Relaxed point defects in SrMg2Au4 (I4/mmm)

Each is one defect in a periodic cell, named by the atoms that it adds and removes. Nearby atoms may have rearranged, and its site needn't be the most stable one. Unless it was free, the lattice is the bulk crystal's, which may come from another functional.

One Sr vacancy (Au32Mg16Sr7), relaxed in r2SCAN:
55
Lattice="0 0 11.303 7.1261 -7.1261 -5.6515 7.1261 7.1261 5.6515" pbc="T T T"
Au 5.728 -5.728 -2.858
Sr 3.563 -3.563 -2.826
Mg 7.126 -3.565 -1.415
Au 4.959 -4.959 0
Au 4.91 -2.148 0
Au 9.343 -2.148 0
Au 2.041 -2.041 0
Sr 7.126 0 0
Mg 7.126 -3.565 1.415
Mg 3.529 0 1.41
Mg 10.723 0 1.41
Sr 3.563 -3.563 2.826
Au 1.398 -1.398 2.794
Au 5.723 -1.403 2.826
Au 8.529 -1.403 2.826
Au 1.398 1.398 2.794
Au 5.723 1.403 2.826
Au 8.529 1.403 2.826
Sr 3.563 3.563 2.826
Au 5.728 -5.728 2.858
Mg 7.126 -3.597 4.242
Mg 3.561 0 4.236
Mg 10.691 0 4.236
Mg 7.126 3.597 4.242
Au 5.085 -5.085 5.651
Au 2.167 -2.167 5.651
Au 4.978 -2.216 5.651
Au 9.274 -2.216 5.651
Sr 0 0 5.651
Sr 7.126 0 5.651
Au 2.167 2.167 5.651
Au 4.978 2.216 5.651
Au 9.274 2.216 5.651
Au 5.085 5.085 5.651
Mg 7.126 -3.597 7.061
Mg 3.561 0 7.067
Mg 10.691 0 7.067
Mg 7.126 3.597 7.061
Au 5.728 5.728 8.445
Au 1.398 -1.398 8.509
Au 5.723 -1.403 8.477
Au 8.529 -1.403 8.477
Au 1.398 1.398 8.509
Au 5.723 1.403 8.477
Au 8.529 1.403 8.477
Sr 3.563 3.563 8.477
Mg 3.529 0 9.893
Mg 10.723 0 9.893
Mg 7.126 3.565 9.888
Au 2.041 2.041 11.303
Au 4.91 2.148 11.303
Au 9.343 2.148 11.303
Au 4.959 4.959 11.303
Mg 7.126 3.565 12.718
Au 5.728 5.728 14.161

One Mg vacancy (Au32Mg15Sr8), relaxed in r2SCAN:
55
Lattice="0 0 11.303 7.1261 -7.1261 -5.6515 7.1261 7.1261 5.6515" pbc="T T T"
Sr 7.094 -7.074 -5.576
Sr 3.713 -3.675 -2.857
Au 8.444 -5.723 -2.815
Mg 7.14 -3.549 -1.506
Sr 7.104 -7.102 -0.009
Au 9.273 -4.965 -0.006
Au 4.954 -2.175 -0.018
Au 9.272 -2.175 -0.012
Au 12.094 -2.155 0.005
Sr 7.106 -0.012 0.005
Mg 7.109 -3.571 1.423
Mg 10.603 -0.062 1.403
Mg 3.549 -0.022 1.411
Au 5.724 -5.717 2.842
Sr 10.686 -3.524 2.831
Au 5.676 -1.388 2.838
Au 8.461 -1.426 2.848
Au 12.736 -1.207 2.838
Au 5.716 1.42 2.841
Au 8.543 1.399 2.838
Mg 3.521 0 4.248
Mg 7.128 3.566 4.244
Mg 10.628 -0.039 4.265
Mg 7.116 -3.566 4.371
Au 4.907 -2.135 5.648
Au 9.268 2.163 5.638
Au 9.265 4.981 5.642
Au 9.326 -2.146 5.651
Sr 7.109 -0.021 5.685
Au 4.957 2.163 5.651
Au 12.067 2.167 5.65
Au 7.067 -3.595 7.094
Mg 3.541 0.013 7.071
Mg 10.701 0.016 7.075
Mg 7.126 3.584 7.066
Sr 10.642 -3.568 8.455
Au 8.538 -1.353 8.49
Au 5.691 -1.343 8.495
Au 1.4 1.394 8.496
Au 8.525 1.434 8.481
Au 5.715 1.453 8.481
Sr 10.656 3.591 8.486
Au 8.432 5.735 8.488
Mg 3.559 -0.003 9.893
Mg 10.678 0.001 9.894
Mg 7.126 3.576 9.906
Au 2.194 2.139 11.29
Au 4.977 2.159 11.31
Au 9.245 2.156 11.325
Au 12.014 2.151 11.277
Au 4.994 4.966 11.318
Au 9.249 4.974 11.323
Mg 7.128 3.56 12.725
Au 5.731 5.718 14.148
Au 8.573 5.674 14.142

One Au vacancy (Au31Mg16Sr8), relaxed in r2SCAN:
55
Lattice="0 0 11.303 7.1261 -7.1261 -5.6515 7.1261 7.1261 5.6515" pbc="T T T"
Au 5.728 -5.718 -2.838
Sr 3.564 -3.563 -2.826
Mg 7.138 -3.56 -1.411
Au 4.986 -2.186 0
Au 2.173 -2.143 0
Au 9.302 -2.146 0
Mg 7.138 -3.56 1.411
Mg 3.606 -0.037 1.429
Mg 10.701 0.008 1.41
Au 5.728 -5.718 2.838
Sr 3.564 -3.563 2.826
Au 1.408 -1.399 2.813
Au 5.733 -1.393 2.826
Au 8.544 -1.396 2.826
Au 1.395 1.395 2.827
Au 5.73 1.418 2.826
Au 8.533 1.407 2.826
Mg 7.089 -3.52 4.223
Mg 3.566 0.012 4.24
Mg 10.705 -0.014 4.231
Mg 7.134 3.575 4.241
Au 4.983 -4.953 5.651
Au 9.211 -2.342 5.651
Au 4.94 -2.14 5.651
Sr 7.152 -0.023 5.651
Au 12.093 2.138 5.651
Au 2.168 2.168 5.651
Au 4.98 2.176 5.651
Au 9.288 2.163 5.651
Au 5.01 5.01 5.651
Mg 7.089 -3.52 7.08
Mg 3.566 0.012 7.063
Mg 10.705 -0.014 7.072
Mg 7.134 3.575 7.062
Au 1.408 -1.399 8.49
Au 5.733 -1.393 8.477
Au 8.544 -1.396 8.477
Au 1.395 1.395 8.476
Au 5.73 1.418 8.477
Au 8.533 1.407 8.477
Sr 3.551 3.551 8.504
Au 5.722 5.722 8.466
Mg 3.606 -0.037 9.874
Mg 10.701 0.008 9.893
Mg 7.112 3.579 9.882
Sr 7.103 0.026 11.303
Sr 0.101 0.101 11.303
Au 4.784 2.085 11.303
Au 9.289 2.162 11.303
Au 4.909 4.909 11.303
Au 9.264 4.966 11.303
Sr 7.101 7.101 11.303
Mg 7.112 3.579 12.724
Sr 3.551 3.551 14.102
Au 5.722 5.722 14.14
